Relaxed point defects in ZnGa3ON3 (P1)

Each is one defect in a periodic cell, named by the atoms that it adds and removes. Nearby atoms may have rearranged, and its site needn't be the most stable one. Unless it was free, the lattice is the bulk crystal's, which may come from another functional.

Ga in place of one N atom (Ga37N35O12Zn12, charge +3, atomic moments summing to 0.7 μB), loosely relaxed in r2SCAN:
96
Lattice="9.5924 -5.5389 0.0004 0.0018 11.0775 0.0001 6.3851 -0.0126 10.3934" pbc="T T T"
Zn 6.378 0.032 0.04
Ga 7.906 2.678 0.043
Zn 3.201 5.546 0.02
Ga 1.545 8.272 0.047
Ga 3.084 -0.017 0.09
Ga 9.475 0.018 0.058
Ga 4.757 2.757 0.053
Ga 6.271 5.508 0.074
Ga 4.686 8.233 0.053
Ga 9.365 -3.796 1.717
N 7.828 -2.789 1.918
N 3.164 0 2.005
N 9.559 0.007 1.974
N 4.716 2.701 1.995
N 7.914 2.72 1.988
O 9.45 5.438 1.959
N 6.374 5.543 1.984
N 1.513 8.216 1.971
N 4.719 8.28 1.995
O 6.264 0.003 2.089
N 1.463 2.684 2.117
O 3.068 5.519 2.084
Zn 7.97 -0.952 2.589
Ga 3.192 1.792 2.625
Ga 9.531 1.825 2.649
Ga 7.858 4.544 2.643
Zn 4.777 4.568 2.581
Ga 6.317 7.35 2.634
Ga 3.1 7.409 2.642
Zn 1.584 10.068 2.566
Ga 4.687 -0.966 2.673
Ga 11.058 -0.916 2.661
Ga 6.306 1.859 2.664
Ga 10.345 -3.607 4.11
N 4.738 -0.863 4.596
N 11.152 -0.806 4.58
N 2.986 1.837 4.612
N 6.259 1.835 4.592
N 9.549 1.834 4.587
N 7.948 4.629 4.564
N 3.163 7.383 4.56
N 6.442 7.377 4.563
O 7.912 -0.858 4.682
O 11.193 4.489 4.668
O 4.752 4.603 4.693
Ga 7.941 -2.738 5.224
Zn 7.915 2.739 5.222
Zn 4.789 8.323 5.189
Ga 6.263 0.052 5.3
Ga 9.564 0.068 5.28
Ga 12.756 0.105 5.251
Ga 11.152 2.63 5.252
Ga 4.735 2.714 5.268
Ga 9.544 5.34 5.263
Ga 12.763 5.519 5.281
Ga 6.429 5.582 5.257
Zn 11.55 -2.306 5.671
N 6.378 0 7.233
N 9.496 0.005 7.187
N 12.767 -0.013 7.164
N 4.71 2.739 7.219
N 11.123 2.735 7.186
N 6.292 5.54 7.159
N 9.597 5.531 7.153
N 12.67 5.519 7.178
N 7.953 8.286 7.154
O 4.738 8.209 7.267
O 11.144 -2.831 7.433
O 7.903 2.686 7.359
Ga 7.964 -0.947 7.829
Ga 14.333 -0.91 7.822
Zn 14.31 4.609 7.778
Zn 7.929 4.661 7.798
Ga 6.362 7.332 7.825
Ga 12.764 -3.809 7.893
Zn 11.126 -0.799 7.933
Ga 6.288 1.787 7.91
Ga 9.557 1.796 7.851
Ga 12.7 1.795 7.863
Ga 11.138 4.575 7.857
Ga 9.481 7.312 7.872
N 14.35 -0.927 9.746
N 12.682 -3.746 9.794
N 8.013 -1.015 9.755
N 9.527 1.813 9.804
N 12.701 1.862 9.772
N 11.149 4.544 9.786
O 14.224 4.517 9.845
N 6.324 7.369 9.764
N 9.503 7.383 9.773
O 11.07 -0.985 9.926
N 6.282 1.862 9.948
O 7.865 4.552 9.889
Zn 6.355 10.91 10.204
Ga 14.168 -2.685 10.354
Ga 7.968 2.735 10.375

Ga in place of one N atom (Ga37N35O12Zn12, charge +1, atomic moments summing to 0.7 μB), loosely relaxed in r2SCAN:
96
Lattice="9.5924 -5.5389 0.0004 0.0018 11.0775 0.0001 6.3851 -0.0126 10.3934" pbc="T T T"
Zn 6.391 0.011 0.031
Ga 4.719 8.238 0.044
Ga 1.553 8.289 0.044
Ga 3.086 0.003 0.082
Ga 9.474 0 0.067
Ga 4.746 2.744 0.056
Ga 7.912 2.698 0.059
Ga 6.291 5.52 0.08
N 7.904 -2.825 1.904
N 1.599 2.79 1.873
O 9.448 5.433 1.893
N 3.161 0.021 1.997
N 9.569 0.002 1.98
N 4.723 2.694 1.99
N 7.928 2.728 1.999
N 6.384 5.553 1.995
N 1.537 8.222 1.972
N 4.75 8.295 1.992
O 6.277 0 2.084
O 3.092 5.547 2.063
Ga 9.536 -3.745 2.196
Zn 7.985 -0.988 2.587
Ga 11.09 -0.949 2.624
Ga 3.132 1.837 2.626
Ga 9.554 1.817 2.641
Zn 4.784 4.567 2.561
Ga 7.886 4.565 2.645
Zn 11.158 4.553 2.557
Ga 3.128 7.413 2.639
Ga 6.368 7.372 2.639
Ga 4.68 -0.944 2.663
Ga 6.308 1.864 2.653
Ga 9.774 -3.682 4.494
N 4.721 -0.867 4.588
N 11.166 -0.82 4.555
N 3.086 1.839 4.594
N 6.269 1.843 4.575
N 9.572 1.815 4.58
N 7.932 4.603 4.577
N 3.18 7.352 4.558
N 6.431 7.398 4.582
O 7.864 -0.803 4.67
O 11.213 4.44 4.669
O 4.761 4.617 4.679
Ga 9.566 0.031 5.249
Ga 11.179 2.602 5.244
Ga 4.738 2.722 5.235
Zn 7.928 2.713 5.192
Zn 4.775 8.326 5.194
Ga 7.871 -2.647 5.347
Ga 6.237 0.07 5.278
Ga 12.748 0.069 5.254
Ga 9.561 5.247 5.327
Ga 12.744 5.543 5.257
Ga 6.431 5.596 5.261
Zn 11.493 -2.443 5.512
N 6.364 0.005 7.197
N 9.477 -0.015 7.161
N 12.761 -0.011 7.173
N 11.134 2.726 7.178
N 4.703 2.752 7.177
N 6.268 5.549 7.163
N 9.577 5.481 7.231
N 12.659 5.525 7.168
O 7.922 2.682 7.291
O 4.719 8.215 7.281
N 7.873 8.309 7.265
O 11.137 -2.832 7.387
Ga 14.322 -0.927 7.832
Ga 9.56 1.781 7.818
Zn 7.891 4.646 7.802
Zn 14.309 4.628 7.783
Ga 12.761 -3.789 7.871
Ga 7.932 -0.92 7.867
Zn 11.111 -0.835 7.886
Ga 6.286 1.802 7.852
Ga 12.695 1.785 7.877
Ga 11.148 4.565 7.878
Ga 6.328 7.327 7.874
Ga 9.464 7.314 7.851
N 9.544 1.809 9.749
N 12.716 -3.74 9.783
N 7.994 -0.987 9.783
N 14.355 -0.964 9.758
N 6.319 1.879 9.778
N 12.713 1.859 9.785
N 11.169 4.541 9.804
O 14.239 4.528 9.841
O 7.861 4.581 9.843
N 6.317 7.362 9.801
N 9.521 7.399 9.766
O 11.071 -0.984 9.906
Ga 7.953 2.729 10.333
Zn 6.358 11.025 10.26
Ga 14.293 -2.765 10.373
Zn 9.578 5.533 10.389

Ga in place of one N atom (Ga37N35O12Zn12, charge -1, atomic moments summing to 0.8 μB), loosely relaxed in r2SCAN:
96
Lattice="9.5924 -5.5389 0.0004 0.0018 11.0775 0.0001 6.3851 -0.0126 10.3934" pbc="T T T"
Ga 7.959 -2.843 0.033
Ga 3.117 -0.023 0.039
Zn 6.403 -0.031 0.005
Zn 3.154 5.505 0.011
Zn 9.593 5.549 0.032
Ga 4.729 8.214 0.034
Ga 9.522 -0.033 0.073
Ga 4.732 2.701 0.051
Ga 7.926 2.677 0.059
Ga 6.277 5.495 0.065
Ga 1.56 8.28 0.052
Ga 1.576 2.764 1.906
N 7.871 -2.915 1.968
N 3.268 -0.097 1.954
N 9.568 0.082 1.994
N 4.813 2.631 1.989
N 7.933 2.713 1.996
N 6.34 5.498 1.985
N 1.541 8.26 1.988
N 4.765 8.269 1.975
O 6.337 -0.052 2.086
O 9.392 5.38 2.076
O 3.169 5.692 2.074
Zn 8.072 -1.057 2.542
Zn 4.718 4.515 2.547
Ga 6.316 7.306 2.643
Zn 1.592 10.143 2.55
Ga 9.383 -3.854 2.735
Ga 4.763 -1.019 2.658
Ga 6.378 1.799 2.664
Ga 9.554 1.866 2.652
Ga 7.814 4.512 2.679
Ga 3.144 7.486 2.672
Ga 11.161 -0.726 2.77
Ga 3.361 1.636 2.763
N 4.743 -0.942 4.579
N 6.314 1.766 4.588
N 9.562 1.811 4.59
N 7.911 4.604 4.602
N 6.346 7.327 4.576
N 3.125 7.353 4.59
N 9.448 -3.784 4.662
O 7.937 -0.991 4.656
N 11.147 -0.84 4.696
N 3.205 1.74 4.666
O 4.719 4.571 4.67
O 11.135 4.578 4.672
Zn 11.126 -2.796 5.065
Ga 6.295 -0.043 5.236
Ga 4.746 2.674 5.244
Zn 7.93 2.725 5.197
Ga 11.141 2.676 5.228
Ga 6.36 5.541 5.245
Zn 4.749 8.271 5.23
Ga 9.556 0.009 5.263
Ga 12.705 0.032 5.319
Ga 9.478 5.505 5.282
Ga 12.794 5.491 5.306
Ga 7.901 8.193 5.272
N 6.376 -0.076 7.139
N 6.251 5.522 7.148
N 9.461 -0.065 7.158
N 12.793 -0.022 7.229
N 4.71 2.74 7.16
N 11.153 2.725 7.156
N 9.601 5.497 7.184
N 12.683 5.48 7.212
N 7.916 8.257 7.205
O 11.126 -2.89 7.27
O 7.932 2.637 7.285
O 4.739 8.199 7.309
Zn 7.917 4.644 7.695
Ga 12.741 -3.779 7.826
Zn 11.127 -0.938 7.773
Ga 6.255 1.723 7.758
Ga 9.6 1.728 7.76
Zn 14.336 4.613 7.841
Ga 7.924 -0.971 7.86
Ga 14.341 -0.974 7.874
Ga 12.702 1.771 7.885
Ga 11.127 4.553 7.871
Ga 6.358 7.294 7.862
Ga 9.506 7.301 7.852
N 9.606 1.739 9.65
N 6.248 1.785 9.623
O 7.857 4.632 9.676
N 12.712 -3.76 9.767
N 7.97 -0.997 9.793
O 11.093 -1.03 9.848
N 14.388 -1.023 9.808
N 12.729 1.836 9.791
N 11.149 4.509 9.803
N 6.332 7.347 9.791
N 9.523 7.383 9.768
O 14.265 4.515 9.886
Ga 7.901 2.67 10.089

Ga in place of one Zn atom (Ga37N36O12Zn11, charge +1), loosely relaxed in r2SCAN:
96
Lattice="9.5924 -5.5389 0.0004 0.0018 11.0775 0.0001 6.3851 -0.0126 10.3934" pbc="T T T"
Ga 7.95 -2.792 0.047
Zn 6.403 -0.001 0.003
Ga 1.535 2.691 0.04
Ga 4.754 2.745 0.047
Ga 7.931 2.694 0.044
Zn 3.2 5.537 -0.001
Zn 9.592 5.531 0.002
Ga 1.557 8.283 0.044
Ga 3.1 -0.021 0.062
Ga 9.5 -0.019 0.06
Ga 6.297 5.521 0.055
Ga 4.732 8.233 0.053
N 7.931 -2.854 1.984
N 3.184 0.002 1.983
N 9.581 -0.004 1.983
N 1.547 2.734 1.996
N 4.729 2.689 1.986
N 7.941 2.737 1.992
N 6.383 5.541 1.972
N 1.537 8.22 1.976
N 4.743 8.276 1.995
O 6.282 -0.004 2.074
O 3.081 5.531 2.082
O 9.486 5.539 2.086
Ga 9.514 -3.68 2.639
Zn 7.978 -0.983 2.562
Ga 11.088 -0.964 2.644
Ga 3.158 1.811 2.628
Ga 9.552 1.81 2.641
Zn 4.789 4.559 2.564
Ga 6.353 7.349 2.641
Zn 1.593 10.085 2.562
Ga 4.694 -0.962 2.662
Ga 6.318 1.862 2.654
Ga 7.888 4.575 2.655
Ga 3.12 7.4 2.659
N 9.561 -3.712 4.599
N 11.137 -0.981 4.609
N 4.734 -0.907 4.586
N 3.114 1.829 4.604
N 6.298 1.799 4.576
N 9.568 1.783 4.578
N 7.948 4.632 4.581
N 3.11 7.32 4.58
N 6.381 7.337 4.577
O 7.933 -0.96 4.677
O 4.737 4.578 4.678
O 11.134 4.576 4.677
Ga 11.135 -2.807 5.194
Ga 4.744 2.681 5.245
Zn 7.94 2.738 5.188
Ga 11.13 2.663 5.242
Ga 7.924 8.223 5.243
Zn 4.746 8.274 5.19
Ga 6.284 0.006 5.267
Ga 9.569 0.005 5.267
Ga 12.7 0.001 5.274
Ga 6.395 5.546 5.262
Ga 9.491 5.523 5.266
Ga 12.778 5.527 5.264
O 11.13 -2.871 7.171
N 6.384 -0.017 7.183
N 9.485 -0.026 7.177
N 12.78 -0.024 7.187
N 4.733 2.735 7.178
N 11.13 2.731 7.179
N 6.29 5.517 7.174
N 9.587 5.52 7.179
N 12.678 5.521 7.172
N 7.932 8.274 7.176
O 7.938 2.669 7.286
O 4.738 8.209 7.284
Ga 12.771 -3.772 7.839
Ga 7.933 -0.954 7.85
Zn 11.131 -0.891 7.822
Ga 9.561 1.774 7.842
Zn 7.938 4.624 7.803
Ga 11.136 4.577 7.849
Zn 14.329 4.627 7.8
Ga 6.359 7.311 7.84
Ga 14.339 -0.954 7.851
Ga 6.31 1.779 7.863
Ga 12.702 1.781 7.863
Ga 9.485 7.307 7.858
N 12.723 -3.724 9.767
N 7.977 -0.997 9.784
N 14.374 -0.997 9.785
N 9.534 1.806 9.781
N 6.326 1.855 9.78
N 12.724 1.858 9.777
N 11.173 4.542 9.782
N 6.339 7.346 9.778
N 9.535 7.4 9.762
O 11.081 -1.007 9.866
O 7.887 4.535 9.875
O 14.277 4.538 9.869

N in place of one O atom (Ga96N97O31Zn32, charge -1), relaxed in r2SCAN:
256
Lattice="9.5819 -5.5514 10.3935 9.6028 -5.5264 -10.3927 6.3868 11.0649 10.3935" pbc="T T T"
Ga 9.517 -3.66 -7.727
N 9.515 -3.746 -5.813
N 12.768 -3.727 -5.813
Ga 7.94 -2.785 -5.176
Zn 11.132 -2.781 -5.21
Ga 12.788 -5.519 -5.139
Ga 12.685 0.014 -5.13
N 12.692 -5.546 -3.222
N 7.942 -2.803 -3.203
N 14.338 -2.792 -3.216
N 9.504 0 -3.208
N 12.797 -0.006 -3.208
O 11.142 -2.857 -3.102
Zn 14.337 -6.435 -2.593
Ga 12.765 -3.749 -2.56
Zn 4.747 -0.893 -2.603
Ga 7.948 -0.941 -2.568
Zn 11.137 -0.894 -2.602
Ga 9.505 -3.748 -2.539
Ga 14.346 -0.943 -2.55
Ga 12.711 1.788 -2.533
N 17.579 -6.526 -0.626
N 9.535 -3.676 -0.617
N 12.74 -3.718 -0.62
N 15.93 -3.675 -0.622
N 7.986 -0.986 -0.615
N 14.384 -0.988 -0.613
N 9.541 1.826 -0.613
N 15.938 1.82 -0.615
N 12.733 1.864 -0.615
O 14.284 -6.531 -0.528
O 4.688 -0.992 -0.52
O 11.092 -0.992 -0.52
Ga 17.541 -8.33 0.049
Zn 15.994 -5.55 0.011
Ga 7.949 -2.793 0.042
Ga 11.124 -2.848 0.043
Ga 14.347 -2.799 0.049
Zn 6.396 -0.008 -0.008
Zn 12.793 -0.01 0.004
Ga 7.926 2.693 0.044
Ga 11.147 2.744 0.049
Ga 14.322 2.692 0.048
Zn 15.989 5.536 0.007
Ga 12.694 -5.557 0.059
Ga 17.519 -2.852 0.051
Ga 3.097 -0.017 0.059
Ga 9.494 -0.019 0.051
Ga 15.891 -0.02 0.061
N 17.527 -8.39 1.96
N 12.776 -5.536 1.972
O 15.863 -5.535 2.048
N 19.176 -5.541 1.959
N 7.93 -2.85 1.977
N 14.325 -2.851 1.977
N 11.138 -2.799 1.988
N 17.534 -2.807 1.992
N 3.183 0.003 1.976
N 9.582 0.004 1.972
N 15.979 -0.001 1.978
N 4.732 2.691 1.98
N 7.943 2.741 1.991
N 11.132 2.691 1.981
N 14.34 2.736 1.992
N 17.526 2.688 1.981
N 12.782 5.541 1.975
O 6.282 -0.001 2.072
O 12.682 -0.003 2.075
O 15.877 5.532 2.072
Ga 12.752 -3.728 2.646
Zn 7.985 -0.98 2.559
Zn 14.384 -0.988 2.573
Ga 3.151 1.816 2.647
Ga 9.555 1.813 2.643
Ga 15.951 1.809 2.648
Zn 11.189 4.561 2.572
Zn 17.576 4.559 2.572
Ga 14.293 -6.492 2.67
Zn 17.587 -6.528 2.675
Ga 9.517 -3.675 2.657
Ga 15.909 -3.69 2.667
Ga 19.146 -3.742 2.655
Ga 4.69 -0.961 2.661
Ga 11.088 -0.962 2.66
Ga 17.483 -0.974 2.668
Ga 6.318 1.866 2.656
Ga 12.716 1.863 2.66
Ga 7.892 4.58 2.664
Ga 14.287 4.578 2.666
N 14.319 -6.448 4.587
N 20.74 -6.447 4.588
N 9.504 -3.743 4.577
N 12.753 -3.738 4.579
N 15.886 -3.738 4.582
N 19.169 -3.736 4.584
N 4.738 -0.917 4.584
N 11.133 -0.915 4.583
N 17.531 -0.923 4.589
N 6.309 1.797 4.576
N 9.562 1.799 4.577
N 12.703 1.793 4.579
N 15.96 1.794 4.582
N 19.1 1.792 4.58
N 7.94 4.623 4.586
N 14.334 4.612 4.587
N 12.764 7.321 4.583
N 17.525 -6.497 4.655
O 7.93 -0.959 4.672
O 14.325 -0.955 4.679
O 20.725 -0.955 4.678
O 4.742 4.579 4.678
O 11.128 4.574 4.678
O 17.529 4.572 4.678
Ga 15.941 -5.575 5.238
Ga 19.112 -5.569 5.236
Ga 7.93 -2.869 5.235
Ga 14.327 -2.876 5.238
Ga 20.721 -2.876 5.239
Zn 11.135 -2.801 5.192
Zn 17.53 -2.824 5.186
Ga 4.731 2.671 5.236
Zn 7.939 2.738 5.192
Ga 11.13 2.671 5.237
Zn 14.335 2.732 5.195
Ga 17.526 2.668 5.239
Zn 20.729 2.737 5.194
Ga 12.789 -5.532 5.256
Ga 6.283 0.003 5.26
Ga 9.583 0.007 5.251
Ga 12.682 -0.001 5.264
Ga 15.982 0 5.258
Ga 19.077 -0.005 5.265
Ga 6.389 5.544 5.257
Ga 9.488 5.542 5.263
Ga 12.789 5.548 5.257
Ga 15.876 5.544 5.263
N 12.675 -5.556 7.174
N 15.967 -5.553 7.192
N 7.93 -2.803 7.173
N 14.323 -2.801 7.18
N 20.729 -2.802 7.181
N 6.384 -0.019 7.178
N 9.483 -0.017 7.166
N 12.778 -0.019 7.183
N 15.879 -0.021 7.175
N 19.176 -0.021 7.185
N 22.275 -0.017 7.172
N 11.13 2.734 7.178
N 17.527 2.733 7.18
N 6.291 5.52 7.174
N 9.584 5.519 7.183
N 12.682 5.515 7.175
N 15.98 5.515 7.184
N 7.936 8.274 7.178
O 11.13 -2.866 7.288
O 17.527 -2.867 7.295
O 7.935 2.671 7.288
O 14.331 2.668 7.294
O 20.725 2.671 7.291
O 11.133 8.208 7.293
Ga 12.758 -3.763 7.836
Ga 19.156 -3.768 7.834
Ga 7.939 -0.954 7.839
Ga 14.332 -0.957 7.844
Ga 20.731 -0.958 7.844
Zn 11.127 -0.91 7.8
Zn 17.525 -0.915 7.799
Ga 9.561 1.775 7.837
Ga 15.958 1.773 7.838
Ga 22.352 1.776 7.838
Zn 7.935 4.629 7.801
Ga 11.139 4.584 7.844
Zn 14.329 4.631 7.799
Ga 17.533 4.584 7.843
Ga 6.368 7.314 7.837
Ga 12.766 7.315 7.833
Ga 9.501 -3.76 7.858
Ga 15.894 -3.769 7.856
Ga 6.304 1.777 7.858
Ga 12.698 1.776 7.861
Ga 19.095 1.774 7.862
Ga 9.508 7.317 7.858
N 9.524 -3.685 9.769
N 12.727 -3.73 9.777
N 15.917 -3.681 9.778
N 14.368 -0.996 9.781
N 20.768 -0.999 9.781
N 9.531 1.81 9.773
N 15.927 1.809 9.778
N 22.32 1.808 9.774
N 12.722 1.852 9.775
N 19.118 1.852 9.777
N 11.174 4.538 9.781
N 17.571 4.538 9.78
N 12.727 7.346 9.779
N 9.523 7.39 9.776
N 7.974 10.079 9.78
O 11.078 -1.006 9.863
O 17.473 -1 9.873
O 23.869 -1.005 9.87
O 7.882 4.534 9.871
O 14.276 4.535 9.873
Ga 11.11 -2.859 10.442
Ga 14.332 -2.806 10.442
Zn 12.774 -0.022 10.4
Zn 19.18 -0.02 10.399
Ga 11.135 2.728 10.444
Ga 14.31 2.679 10.441
Ga 17.534 2.731 10.444
Ga 20.709 2.681 10.444
Zn 9.585 5.517 10.398
Zn 15.982 5.518 10.396
Ga 11.114 8.218 10.438
Ga 7.941 8.271 10.443
Ga 9.48 -0.034 10.454
Ga 15.878 -0.031 10.454
Ga 22.276 -0.028 10.455
Ga 12.682 5.509 10.452
N 11.127 -2.812 12.383
N 15.966 -0.01 12.37
N 11.119 2.673 12.372
N 14.33 2.726 12.385
N 17.518 2.676 12.375
N 20.728 2.728 12.385
N 12.767 5.526 12.369
N 11.13 8.264 12.384
O 12.672 -0.014 12.465
O 19.066 -0.014 12.469
O 9.471 5.52 12.468
O 15.868 5.523 12.468
Zn 14.367 -0.992 12.965
Ga 15.941 1.8 13.041
Ga 22.347 1.806 13.047
Zn 11.172 4.537 12.965
Zn 17.574 4.545 12.965
Ga 12.743 7.337 13.037
Ga 11.069 -0.969 13.064
Ga 12.703 1.848 13.055
Ga 19.109 1.855 13.055
Ga 14.275 4.564 13.057
Ga 9.508 7.385 13.054
N 12.702 1.786 14.974
N 15.951 1.786 14.975
N 19.093 1.783 14.974
N 14.324 4.612 14.979
N 12.75 7.325 14.972
O 17.51 4.566 15.071
Zn 14.327 2.726 15.587
Ga 17.519 2.658 15.63
Zn 20.736 2.733 15.575
Ga 12.771 5.531 15.648
Ga 15.871 5.528 15.655
N 15.967 5.508 17.574
O 14.324 2.66 17.687
Zn 14.317 4.618 18.194
Ga 17.521 4.572 18.237
